Relaxed point defects in KGa2Mo6N9 (P-6c2)

Each is one defect in a periodic cell, named by the atoms that it adds and removes. Nearby atoms may have rearranged, and its site needn't be the most stable one. Unless it was free, the lattice is the bulk crystal's, which may come from another functional.

One interstitial He atom (Ga12HeK6Mo36N54), relaxed in r2SCAN with the lattice free:
109
Lattice="-7.5199 -4.3416 0 7.5199 -4.3416 0 0 0 19.9277" pbc="T T T"
Ga -2.502 -4.347 1.23
Ga 2.512 -4.347 1.23
Ga 0.006 -0.005 1.23
N -0.807 -7.273 2.322
N -3.321 -5.758 2.322
N 1.693 -5.759 2.321
N -5.882 -4.351 2.321
N -0.87 -4.351 2.321
N 4.144 -4.351 2.322
N -3.314 -2.932 2.321
N 1.699 -2.932 2.321
N -0.814 -1.416 2.321
Mo 0.852 -7.225 3.571
Mo -1.657 -5.812 3.571
Mo 3.356 -5.812 3.571
Mo -4.192 -4.346 3.571
Mo 0.821 -4.346 3.57
Mo 5.835 -4.346 3.571
Mo -1.655 -2.883 3.57
Mo 3.358 -2.883 3.571
Mo 0.849 -1.47 3.57
N -0.818 -7.26 4.975
N -3.327 -5.774 4.975
N 1.687 -5.774 4.974
N -5.867 -4.348 4.974
N -0.853 -4.349 4.973
N 4.16 -4.348 4.975
N -3.325 -2.919 4.974
N 1.689 -2.918 4.973
N -0.82 -1.432 4.973
Mo 0.852 -7.225 6.379
Mo -1.657 -5.812 6.377
Mo 3.357 -5.812 6.379
Mo -4.192 -4.346 6.379
Mo 0.822 -4.345 6.376
Mo 5.834 -4.346 6.377
Mo -1.655 -2.884 6.376
Mo 3.359 -2.883 6.377
Mo 0.848 -1.47 6.376
N -0.807 -7.273 7.628
N -3.321 -5.758 7.628
N 1.692 -5.754 7.626
N -5.886 -4.353 7.626
N -0.868 -4.351 7.625
N 4.144 -4.351 7.628
N -3.31 -2.934 7.626
N 1.698 -2.93 7.625
N -0.815 -1.418 7.625
Ga -2.494 -4.35 8.719
Ga 2.511 -4.339 8.719
Ga -0.001 -0.01 8.719
K -5.008 -5.791 9.958
K 0.008 -5.796 9.958
He -5.008 -2.9 9.958
K -2.504 -1.454 9.958
Ga -2.495 -4.352 11.196
Ga 2.513 -4.339 11.196
Ga -0.002 -0.008 11.196
N 0.814 -7.275 12.289
N -1.681 -5.76 12.29
N 3.331 -5.754 12.289
N -4.13 -4.353 12.289
N 0.88 -4.351 12.288
N 5.891 -4.351 12.29
N -1.689 -2.932 12.288
N 3.325 -2.93 12.29
N 0.825 -1.417 12.288
Mo -0.841 -7.226 13.54
Mo -3.345 -5.811 13.54
Mo 1.667 -5.812 13.537
Mo -5.824 -4.346 13.537
Mo -0.81 -4.346 13.538
Mo 4.202 -4.345 13.54
Mo -3.348 -2.883 13.537
Mo 1.665 -2.883 13.538
Mo -0.839 -1.471 13.538
N 0.828 -7.261 14.941
N -1.676 -5.774 14.943
N 3.337 -5.774 14.941
N -4.15 -4.348 14.941
N 0.863 -4.348 14.941
N 5.877 -4.349 14.943
N -1.678 -2.919 14.941
N 3.335 -2.918 14.943
N 0.831 -1.432 14.941
Mo -0.841 -7.225 16.345
Mo -3.346 -5.812 16.345
Mo 1.668 -5.812 16.344
Mo -5.824 -4.346 16.344
Mo -0.811 -4.346 16.345
Mo 4.202 -4.346 16.345
Mo -3.348 -2.884 16.344
Mo 1.665 -2.883 16.345
Mo -0.839 -1.47 16.345
N 0.818 -7.273 17.594
N -1.682 -5.758 17.595
N 3.331 -5.759 17.594
N -4.134 -4.351 17.594
N 0.88 -4.351 17.594
N 5.893 -4.351 17.595
N -1.689 -2.932 17.594
N 3.324 -2.932 17.595
N 0.825 -1.417 17.594
Ga -2.502 -4.347 18.686
Ga 2.512 -4.347 18.686
Ga 0.006 -0.005 18.686
K 0.005 -5.794 19.922
K -2.501 -1.452 19.922
K 2.512 -1.453 19.922
